Relaxed point defects in Ag2GeSe2S (Cmc21)

Each is one defect in a periodic cell, named by the atoms that it adds and removes. Nearby atoms may have rearranged, and its site needn't be the most stable one. Unless it was free, the lattice is the bulk crystal's, which may come from another functional.

Ag in place of one S atom (Ag17Ge8S7Se16, charge +1), loosely relaxed in r2SCAN+rVV10:
48
Lattice="0 7.2202 -6.5637 0 7.2202 6.5637 12.0961 0 0" pbc="T T T"
S 6.029 8.252 -4.336
S 12.07 4.716 -4.244
Se 1.938 8.656 -4.218
Se 10.131 8.688 -4.206
Se 4.085 5.028 -4.015
Se 8.019 5.029 -3.977
Ge 0 9.714 -3.451
Ge 6.046 6.121 -3.449
Ag 1.78 6.258 -3.369
Ag 7.815 9.742 -3.373
Ag 10.314 6.306 -3.337
Ag 4.211 9.723 -3.333
S 0.015 2.614 -1.061
S 6.055 6.255 -1.086
Se 2.018 5.661 -0.854
Ag 0.053 9.378 -0.899
Se 10.111 5.695 -0.833
Se 8.018 9.48 -0.762
Se 4.098 2.249 -0.699
Se 7.994 2.294 -0.69
Se 4.077 9.475 -0.725
Se 1.948 12.916 -0.701
Se 10.182 12.962 -0.641
Ag 1.764 0.991 -0.257
Ag 10.307 1.066 -0.228
Ge 6.054 8.371 -0.182
Ge 6.054 1.134 -0.123
Ge 0.012 4.718 -0.138
Ge 0.008 11.747 -0.046
Ag 4.363 11.982 -0.044
Ag 7.781 11.968 0.003
Ag 4.461 4.724 0.103
Ag 7.675 4.772 0.126
Ag 9.954 7.958 0.232
Ag 2.172 7.879 0.281
S 12.074 4.63 2.186
S 6.047 8.219 2.172
Se 4.042 5.064 2.642
Se 10.108 8.744 2.631
Se 1.992 8.76 2.634
Se 8.079 5.075 2.662
Ge 6.055 6.107 3.136
Ge 12.092 9.833 3.154
Ag 1.587 6.247 3.324
Ag 4.466 9.802 3.313
Ag 7.632 9.787 3.308
Ag 10.522 6.258 3.398
S 6.085 6.262 5.502

Ag in place of one S atom (Ag17Ge8S7Se16, charge -1), loosely relaxed in r2SCAN+rVV10:
48
Lattice="0 7.2202 -6.5637 0 7.2202 6.5637 12.0961 0 0" pbc="T T T"
Se 10.163 8.434 -4.635
S 6.076 8.24 -4.309
S 0.18 4.665 -4.114
Se 1.915 8.651 -4.11
Se 4.094 5.005 -4.007
Se 8.021 4.985 -3.955
Ge 6.055 6.089 -3.425
Ag 10.41 6.221 -3.368
Ge 11.92 9.516 -3.442
Ag 8.119 9.576 -3.379
Ag 4.252 9.665 -3.256
Ag 1.856 6.259 -3.123
Ag 10.411 10.585 -1.796
S 0.166 2.784 -0.983
S 6.04 6.175 -1.048
Se 7.998 2.258 -0.754
Se 10.1 5.985 -0.797
Se 1.898 12.83 -0.783
Ag 10.47 0.882 -0.694
Se 4.016 9.43 -0.658
Se 7.972 9.433 -0.697
Se 4.022 2.22 -0.635
Se 1.888 6.264 -0.526
Se 10.318 12.681 -0.335
Ge 5.978 8.306 -0.161
Ag 1.596 0.843 -0.078
Ge 6.036 1.184 -0.126
Ag 4.159 4.792 -0.052
Ge 12.085 4.955 -0.116
Ag 4.305 11.994 -0.08
Ag 7.653 11.963 0.031
Ag 7.843 4.746 0.089
Ag 10.504 8.389 0.107
Ag 1.255 8.843 0.068
Ge 0.295 11.286 0.122
S 11.942 4.546 2.101
S 6.018 8.177 2.195
Se 4.09 4.974 2.597
Se 8.109 5.025 2.686
Se 1.998 8.551 2.656
Se 10.255 8.682 2.704
Ge 6.069 6.048 3.124
Ag 1.537 6.007 3.213
Ag 7.707 9.695 3.22
Ag 4.345 9.73 3.334
Ge 0.15 9.818 3.311
Ag 10.606 6.232 3.669
S 6.059 6.287 5.497

Ag in place of one S atom (Ag17Ge8S7Se16, charge -3), loosely relaxed in r2SCAN+rVV10:
48
Lattice="0 7.2202 -6.5637 0 7.2202 6.5637 12.0961 0 0" pbc="T T T"
Se 1.847 8.533 -4.593
S 6.038 8.175 -4.263
S 12.024 4.812 -4.153
Se 10.127 8.601 -4.167
Se 4.105 4.938 -4.063
Se 7.995 4.902 -4.023
Ge 6.054 6.012 -3.38
Ge 0.051 9.566 -3.385
Ag 1.872 6.311 -3.329
Ag 4.012 9.431 -3.294
Ag 7.83 9.649 -3.241
Ag 10.176 6.219 -3.143
Ag 1.225 10 -1.24
S 11.704 2.865 -1.086
S 6.07 6.281 -1.123
S 5.981 13.372 -0.954
Se 2.039 5.738 -0.781
Se 1.66 12.842 -0.778
Se 10.059 12.973 -0.759
Se 3.612 9.307 -0.698
Se 8.452 9.374 -0.736
Ag 1.329 1 -0.583
Se 4.09 2.169 -0.623
Se 8.002 2.24 -0.618
Se 10.22 6.355 -0.544
Ge 6.156 8.676 -0.256
Ag 10.448 0.954 -0.113
Ge 6.057 1.091 -0.062
Ag 7.916 4.902 -0.063
Ge 12.032 4.939 -0.145
Ag 4.122 11.82 -0.141
Ag 7.752 11.795 -0.095
Ag 11.047 8.997 -0.022
Ag 4.512 4.697 0.072
Ge 11.809 11.58 0.056
Ag 1.719 7.857 0.637
S 12.022 4.536 2.083
S 6.029 8.099 2.239
Se 10.139 8.653 2.507
Se 7.981 4.956 2.602
Se 4.081 4.886 2.671
Se 1.921 8.793 3.014
Ag 1.631 6.112 3.088
Ge 6.025 6.074 3.229
Ag 10.462 6.133 3.244
Ge 11.956 9.914 3.21
Ag 7.679 9.628 3.352
Ag 4.612 9.773 3.412

Ag in place of one S atom (Ag17Ge8S7Se16, charge -2, atomic moments summing to 0.7 μB), loosely relaxed in r2SCAN+rVV10:
48
Lattice="0 7.2202 -6.5637 0 7.2202 6.5637 12.0961 0 0" pbc="T T T"
Se 1.868 8.518 -4.651
S 6.041 8.193 -4.283
S 11.996 4.8 -4.153
Se 4.089 4.959 -4.057
Se 10.147 8.644 -4.112
Se 8.003 4.921 -4.002
Ge 6.05 6.032 -3.423
Ag 1.84 6.323 -3.36
Ge 0.121 9.547 -3.391
Ag 3.99 9.454 -3.345
Ag 7.811 9.679 -3.261
Ag 10.188 6.242 -3.139
Ag 1.284 9.959 -1.218
S 11.743 2.841 -1.052
S 6.064 6.207 -1.119
Se 2.023 5.763 -0.815
Se 10.076 12.96 -0.768
Se 3.84 9.358 -0.715
Se 8.244 9.407 -0.706
Se 1.668 12.724 -0.746
Ag 1.327 0.892 -0.645
Se 4.072 2.169 -0.636
Se 8.024 2.236 -0.637
Se 10.221 6.341 -0.535
Ge 6.098 8.453 -0.209
Ag 10.436 0.936 -0.061
Ge 6.058 1.124 -0.083
Ge 12.04 4.934 -0.116
Ag 10.984 8.965 -0.062
Ag 4.173 11.908 -0.121
Ag 7.746 11.889 -0.065
Ag 7.926 4.861 -0.047
Ag 4.442 4.688 0.077
Ge 11.767 11.516 0.076
Ag 1.798 7.837 0.634
S 12.07 4.552 2.113
S 6.004 8.129 2.249
Se 10.128 8.649 2.505
Se 7.99 4.982 2.602
Se 4.046 4.917 2.674
Se 1.91 8.842 2.96
Ge 6.014 6.065 3.196
Ag 10.474 6.14 3.237
Ag 1.62 6.179 3.165
Ge 11.926 9.922 3.237
Ag 7.704 9.636 3.334
Ag 4.605 9.815 3.428
S 5.99 6.203 5.573

Ag in place of one Se atom (Ag17Ge8S8Se15, charge +1), loosely relaxed in r2SCAN+rVV10:
48
Lattice="0 7.2202 -6.5637 0 7.2202 6.5637 12.0961 0 0" pbc="T T T"
S 6.035 8.215 -4.356
Se 4.196 4.982 -4.272
Se 8.053 4.971 -4.016
Se 10.235 8.634 -3.932
Ge 6.098 6.077 -3.493
Ge 0.275 9.487 -3.483
Ag 7.818 9.722 -3.356
Ag 1.941 5.524 -3.206
Ag 10.315 6.17 -3.211
Ag 4.775 9.957 -3.055
Ag 2.329 8.305 -2.54
S 6.038 6.195 -1.127
S 11.859 9.944 -1.069
S 12.042 2.694 -1.044
Se 4.049 2.316 -0.657
Se 8.001 2.259 -0.698
Se 1.975 5.966 -0.685
Se 7.93 9.471 -0.746
Se 10.108 13.167 -0.691
Se 10.103 5.875 -0.631
Se 3.943 9.316 -0.64
Ag 1.739 1.08 -0.52
Se 1.958 12.999 -0.546
Ag 4.418 11.857 -0.365
Ge 6.024 8.29 -0.178
Ge 6.028 1.194 -0.145
Ge 12.087 4.81 -0.104
Ag 7.759 11.99 -0.052
Ge 12.006 11.981 -0.088
Ag 7.725 4.733 0.025
Ag 10.395 1.18 0.076
Ag 4.361 4.799 0.079
Ag 10.281 8.378 0.084
Ag 1.206 8.367 0.161
S 0.12 4.512 2.179
S 5.995 8.24 2.177
S 11.983 11.84 2.274
Se 4.028 5.047 2.643
Se 8.028 5.038 2.599
Se 1.911 8.627 2.644
Se 10.07 8.549 2.677
Ge 6.045 6.129 3.098
Ge 12.006 9.717 3.165
Ag 10.529 6.003 3.278
Ag 7.706 9.718 3.286
Ag 4.303 9.796 3.3
Ag 1.558 6.15 3.439
S 6.086 6.322 5.446

Ag in place of one Se atom (Ag17Ge8S8Se15, charge -1), loosely relaxed in r2SCAN+rVV10:
48
Lattice="0 7.2202 -6.5637 0 7.2202 6.5637 12.0961 0 0" pbc="T T T"
S 6.268 8.068 -4.308
Se 4.191 4.872 -4.133
Se 10.182 8.623 -4.078
Se 8.035 4.874 -3.887
Ge 0.188 9.546 -3.736
Ag 4.797 9.891 -3.609
Ag 7.852 9.874 -3.414
Ag 1.908 5.661 -3.3
Ge 6.081 5.987 -3.309
Ag 10.312 6.181 -3.231
Ag 2.423 8.426 -3.1
Se 3.857 9.415 -1.155
S 11.955 10.005 -1.223
S 5.935 6.384 -1.08
S 0.233 2.671 -1.042
Se 8.222 9.369 -0.907
Se 7.913 2.21 -0.655
Se 1.974 5.965 -0.718
S 6.047 13.235 -0.748
Se 10.103 13.186 -0.682
Se 10.083 5.812 -0.644
Se 1.824 13.336 -0.56
Se 3.983 2.064 -0.425
Ge 0.013 4.805 -0.16
Ag 3.964 11.811 -0.237
Ge 12.029 12.02 -0.156
Ag 10.442 1.297 -0.102
Ag 1.494 8.507 -0.087
Ge 6.04 8.731 -0.123
Ge 6.039 0.957 -0.033
Ag 4.394 4.671 -0.009
Ag 7.538 4.757 -0.022
Ag 10.505 8.329 0.089
Ag 7.943 11.74 0.061
Ag 1.644 1.142 0.853
S 0.039 4.579 2.157
S 11.988 11.81 2.232
S 5.868 8.18 2.271
Se 1.962 8.633 2.509
Se 4.052 5.082 2.599
Se 7.918 5.131 2.551
Se 10.1 8.608 2.676
Ag 10.344 6.023 3.246
Ge 12.094 9.685 3.156
Ag 7.545 9.613 3.33
Ag 1.688 6.145 3.353
Ge 5.984 6.223 3.394
Ag 4.287 9.683 3.557

Ag in place of one Se atom (Ag17Ge8S8Se15, charge -2, atomic moments summing to 0.7 μB), relaxed in r2SCAN+rVV10:
48
Lattice="0 7.2202 -6.5637 0 7.2202 6.5637 12.0961 0 0" pbc="T T T"
Ag 1.421 8.035 -5.499
Se 4.081 4.927 -4.359
S 6.45 7.966 -4.366
S 11.926 4.698 -4.06
Se 7.999 4.784 -4.108
Se 10.037 8.682 -4.006
Ge 0.157 9.387 -3.665
Ge 6.029 5.868 -3.438
Ag 5.215 9.851 -3.369
Ag 1.919 5.856 -3.302
Ag 10.047 6.22 -3.149
Ag 2.636 8.576 -3.096
Ag 8.161 10.429 -2.873
S 5.826 6.24 -1.287
S 0.066 9.876 -1.335
S 0.144 2.599 -0.987
Se 3.984 9.394 -1.023
S 6.011 13.3 -1.019
Se 7.959 8.975 -0.816
Se 10.074 13.1 -0.759
Se 7.921 2.167 -0.689
Se 1.976 5.897 -0.688
Se 1.653 13.327 -0.648
Se 10.08 5.804 -0.543
Ag 3.832 11.936 -0.52
Se 3.89 1.901 -0.296
Ag 4.372 4.47 -0.326
Ag 7.437 4.693 -0.224
Ag 7.954 11.646 -0.214
Ge 0.007 4.745 -0.141
Ge 6.032 0.958 -0.039
Ag 10.398 1.165 -0.008
Ag 1.597 8.443 0.035
Ag 10.556 8.432 -0.038
Ge 11.964 11.85 -0.035
Ge 6.02 9.755 0.43
S 0.15 4.44 2.154
Se 7.965 5.315 2.326
Se 4.165 4.914 2.441
S 5.699 8.341 2.477
Se 10.173 8.544 2.586
Se 1.949 8.696 2.602
Ag 10.538 5.957 3.214
Ag 1.861 6.113 3.232
Ge 5.97 6.23 3.179
Ge 12.057 9.758 3.235
Ag 7.74 9.543 3.27
Ag 4.085 10.01 3.779

Ge in place of one S atom (Ag16Ge9S7Se16, charge -2), relaxed in r2SCAN+rVV10:
48
Lattice="0 7.2202 -6.5637 0 7.2202 6.5637 12.0961 0 0" pbc="T T T"
S 6.04 8.238 -4.315
Se 1.941 8.575 -4.166
Se 4.103 4.994 -4.086
Se 8.003 4.99 -4.057
Se 10.161 8.607 -4.121
Ge 6.049 6.085 -3.437
Ge 0.023 9.66 -3.357
Ag 1.769 6.14 -3.304
Ag 10.324 6.165 -3.267
Ag 4.222 9.619 -3.183
Ag 7.849 9.632 -3.193
S 6.069 6.413 -1.175
S 12.073 2.691 -1.114
Ge 0.158 9.631 -0.931
Se 4.133 2.292 -0.673
Se 8.002 2.262 -0.684
Se 2.028 5.727 -0.734
Se 10.077 5.78 -0.69
Se 3.616 9.421 -0.657
Se 8.347 9.397 -0.651
Se 10.201 13.113 -0.708
Se 1.946 13.16 -0.738
Ge 5.997 8.749 -0.334
Ag 1.697 1.206 -0.17
Ge 12.093 4.756 -0.166
Ge 0.047 11.911 -0.151
Ag 4.251 11.894 -0.175
Ge 6.06 1.135 -0.107
Ag 10.425 1.162 -0.116
Ag 7.872 11.893 -0.139
Ag 4.558 4.806 0.01
Ag 7.574 4.775 0.007
Ag 10.579 8.203 0.179
Ag 1.547 8.031 0.346
S 12.08 4.545 2.146
S 6.03 8.17 2.156
S 12.085 11.87 2.248
Se 4.112 4.947 2.594
Se 7.984 4.955 2.601
Se 10.082 8.622 2.719
Se 2.005 8.626 2.818
Ge 12.08 9.74 3.112
Ag 1.682 6.018 3.207
Ag 10.403 6.045 3.242
Ge 6.045 6.132 3.154
Ag 4.513 9.777 3.312
Ag 7.581 9.756 3.3
S 6.069 6.219 5.538

Ge in place of one S atom (Ag16Ge9S7Se16, charge -1, atomic moments summing to 0.6 μB), relaxed in r2SCAN+rVV10:
48
Lattice="0 7.2202 -6.5637 0 7.2202 6.5637 12.0961 0 0" pbc="T T T"
S 6.037 8.234 -4.339
Se 1.932 8.618 -4.13
Se 10.16 8.637 -4.14
Se 4.088 5.023 -4.048
Se 8.021 5.005 -4.002
Ge 6.053 6.097 -3.462
Ag 1.743 6.182 -3.317
Ag 10.356 6.214 -3.298
Ge 0.002 9.693 -3.31
Ag 4.223 9.685 -3.313
Ag 7.852 9.685 -3.345
S 0.02 2.682 -1.106
S 6.077 6.269 -1.106
Ge 0.022 9.513 -0.866
Se 2.03 5.737 -0.754
Se 4.093 2.242 -0.675
Se 8.015 2.235 -0.698
Se 10.082 5.742 -0.74
Se 4.033 9.439 -0.701
Se 8.05 9.458 -0.726
Se 1.928 13.047 -0.729
Se 10.182 13.066 -0.683
Ge 6.048 8.406 -0.187
Ag 1.668 1.098 -0.133
Ge 6.055 1.14 -0.133
Ag 10.451 1.129 -0.144
Ge 0.009 4.766 -0.144
Ge 0.007 11.82 -0.122
Ag 4.284 11.965 -0.109
Ag 7.835 11.969 -0.054
Ag 4.461 4.734 0.05
Ag 7.669 4.711 0.072
Ag 10.232 8.176 0.12
Ag 1.851 8.143 0.176
S 12.081 4.575 2.154
S 6.021 8.2 2.181
S 12.087 11.894 2.266
Se 4.066 5.013 2.617
Se 8.044 5.021 2.634
Se 2.005 8.665 2.719
Se 10.104 8.66 2.682
Ge 6.051 6.091 3.138
Ge 0.001 9.782 3.123
Ag 1.599 6.122 3.246
Ag 10.501 6.134 3.301
Ag 4.457 9.809 3.329
Ag 7.641 9.758 3.295
S 6.072 6.244 5.506

Ge in place of one Se atom (Ag16Ge9S8Se15, charge -2), loosely relaxed in r2SCAN+rVV10:
48
Lattice="0 7.2202 -6.5637 0 7.2202 6.5637 12.0961 0 0" pbc="T T T"
S 6.264 8.131 -4.344
Se 10.06 8.711 -4.059
Se 4.115 4.941 -4.026
Se 8.047 4.887 -3.875
Ge 2.299 8.34 -3.904
Ge 0.223 9.379 -3.891
Ge 6.075 6.019 -3.423
Ag 4.39 9.585 -3.422
Ag 10.363 6.265 -3.323
Ag 1.707 6.061 -3.196
Ag 7.706 9.846 -3.177
S 12.075 2.73 -1.142
S 5.994 6.277 -1.076
S 0.145 10.002 -1.103
Se 7.975 2.251 -0.777
Se 4.094 9.521 -0.786
Se 10.16 5.976 -0.714
Se 8.095 9.403 -0.659
Se 10.158 13.095 -0.682
Se 1.866 13.259 -0.715
Se 4.031 2.136 -0.571
Se 2.024 5.853 -0.624
Ge 6.043 8.442 -0.169
Ge 6.061 1.108 -0.136
Ag 10.372 1.18 -0.083
Ge 0.002 4.823 -0.129
Ag 7.789 4.772 -0.081
Ge 0.021 11.953 -0.066
Ag 4.143 12.058 -0.115
Ag 1.69 8.399 0.023
Ag 10.705 8.453 -0.014
Ag 4.415 4.664 0.066
Ag 7.866 11.927 0.065
Ag 1.352 1.213 0.322
S 12.044 4.496 2.124
S 5.825 8.184 2.159
S 12.073 11.877 2.29
Se 7.998 5.043 2.538
Se 10.079 8.542 2.547
Se 1.929 8.592 2.638
Se 4.052 4.894 2.671
Ge 12.024 9.709 3.097
Ag 1.58 6.034 3.235
Ge 6.001 6.07 3.154
Ag 7.628 9.555 3.18
Ag 10.451 6.034 3.286
Ag 4.307 9.743 3.467
S 6.106 6.196 5.565

Ge in place of one Se atom (Ag16Ge9S8Se15, charge -1, atomic moments summing to 0.6 μB), loosely relaxed in r2SCAN+rVV10:
48
Lattice="0 7.2202 -6.5637 0 7.2202 6.5637 12.0961 0 0" pbc="T T T"
S 6.195 8.156 -4.328
Se 4.204 4.873 -4.08
Se 8.068 4.933 -3.966
Se 10.084 8.711 -4.034
Ge 0.21 9.458 -3.882
Ge 2.333 8.427 -3.832
Ag 1.887 5.979 -3.387
Ge 6.107 6.034 -3.428
Ag 10.357 6.252 -3.322
Ag 4.459 9.707 -3.281
Ag 7.736 9.802 -3.163
S 0.032 2.688 -1.111
S 5.996 6.242 -1.07
S 0.041 9.966 -1.093
Se 1.981 5.926 -0.77
Se 7.949 2.276 -0.741
Se 10.126 5.941 -0.722
Se 4.072 9.467 -0.68
Se 10.15 13.112 -0.705
Se 1.863 13.189 -0.731
Se 8.059 9.382 -0.624
Se 3.962 2.127 -0.508
Ge 0 4.826 -0.209
Ag 4.176 12.027 -0.175
Ge 6.024 1.141 -0.124
Ag 10.344 1.191 -0.068
Ge 6.034 8.382 -0.13
Ge 12.079 11.928 -0.089
Ag 4.3 4.685 -0.019
Ag 7.762 4.777 -0.011
Ag 1.609 8.411 0.019
Ag 10.617 8.416 0.019
Ag 7.841 11.937 -0.04
Ag 1.284 1.039 0.438
S 0.033 4.512 2.061
S 5.919 8.201 2.232
S 12.05 11.856 2.275
Se 4.067 4.978 2.6
Se 8.022 5.033 2.586
Se 1.947 8.606 2.611
Se 10.112 8.553 2.598
Ge 6.033 6.089 3.142
Ge 12.058 9.708 3.13
Ag 1.578 6.081 3.235
Ag 7.707 9.647 3.225
Ag 10.519 6.027 3.266
Ag 4.27 9.694 3.517
S 6.075 6.239 5.514

Ge in place of one Ag atom (Ag15Ge9S8Se16, charge +3), loosely relaxed in r2SCAN+rVV10:
48
Lattice="0 7.2202 -6.5637 0 7.2202 6.5637 12.0961 0 0" pbc="T T T"
S 6.016 8.148 -4.336
Se 1.959 8.653 -4.083
Se 8.04 4.984 -3.969
Se 10.097 8.6 -3.971
Se 4.043 4.983 -3.932
Ge 6.053 6.022 -3.409
Ag 1.662 6.135 -3.358
Ge 11.978 9.807 -3.447
Ag 7.691 9.68 -3.262
Ag 10.39 6.115 -3.227
Ag 4.459 9.71 -3.2
S 6.032 6.21 -1.063
S 0.104 9.982 -1.119
S 0.174 2.494 -0.906
Se 4.022 2.204 -0.753
Se 1.97 5.824 -0.788
Se 7.87 2.259 -0.73
Se 10.155 5.745 -0.664
Se 4.049 9.425 -0.685
Se 8.042 9.379 -0.702
Se 10.047 13.136 -0.675
Se 1.987 13.32 -0.604
Ge 6.048 8.327 -0.156
Ge 6.053 0.979 -0.076
Ag 1.656 8.295 -0.104
Ag 10.473 8.329 -0.058
Ge 12.004 12.095 -0.108
Ag 10.281 1.232 -0.027
Ge 0.055 4.77 -0.036
Ag 4.267 4.772 -0.013
Ag 7.729 4.753 0.047
Ag 7.713 11.859 0.027
Ge 1.921 1.24 0.055
Ag 4.471 11.857 0.101
S 6.058 8.139 2.195
S 12.067 11.8 2.204
S 0.03 4.708 2.305
Se 2.022 8.575 2.477
Se 4.068 4.927 2.577
Se 8.027 4.939 2.619
Se 10.104 8.645 2.561
Ge 0.042 9.606 2.987
Ge 6.048 6.026 3.1
Ag 4.362 9.698 3.142
Ag 1.842 6.152 3.336
Ag 10.308 6.175 3.305
Ag 7.656 9.729 3.253
S 6.031 6.165 5.483

Ge in place of one Ag atom (Ag15Ge9S8Se16, charge +1), loosely relaxed in r2SCAN+rVV10:
48
Lattice="0 7.2202 -6.5637 0 7.2202 6.5637 12.0961 0 0" pbc="T T T"
S 5.998 8.14 -4.322
Se 2.016 8.636 -4.087
Se 10.14 8.629 -4.048
Se 4.082 4.93 -3.907
Se 8.04 4.972 -3.944
Ge -0.001 9.75 -3.533
Ge 6.055 6.028 -3.378
Ag 1.674 6.133 -3.395
Ag 7.714 9.678 -3.332
Ag 10.386 6.153 -3.213
Ag 4.434 9.766 -3.208
S 0.071 9.872 -1.168
S 11.96 2.849 -1.148
S 6.022 6.181 -1.028
Se 1.922 5.933 -0.791
Se 7.943 2.194 -0.66
Se 4.06 9.397 -0.662
Se 7.982 9.435 -0.743
Se 10.205 13.11 -0.729
Se 3.958 2.108 -0.634
Se 10.023 5.991 -0.63
Se 2.19 12.837 -0.596
Ge 12.022 4.925 -0.19
Ge 0.047 11.957 -0.183
Ge 1.65 0.895 -0.069
Ge 6.005 1.048 -0.094
Ag 10.483 1.169 -0.06
Ge 6.039 8.312 -0.135
Ag 10.423 8.496 -0.075
Ag 4.201 4.712 -0.039
Ag 7.718 4.688 0.049
Ag 7.818 11.931 0.027
Ag 1.646 8.36 0.086
Ag 4.744 11.76 0.173
S 0.056 4.667 2.181
S 6.041 8.183 2.223
S 12.028 11.855 2.163
Se 10.09 8.642 2.521
Se 4.06 4.992 2.568
Se 8.04 4.976 2.627
Se 1.912 8.627 2.659
Ge 6.049 6.056 3.109
Ge 12.025 9.765 3.106
Ag 10.429 6.165 3.244
Ag 4.323 9.642 3.343
Ag 7.73 9.695 3.312
Ag 1.722 6.162 3.438
S 6.096 6.203 5.484
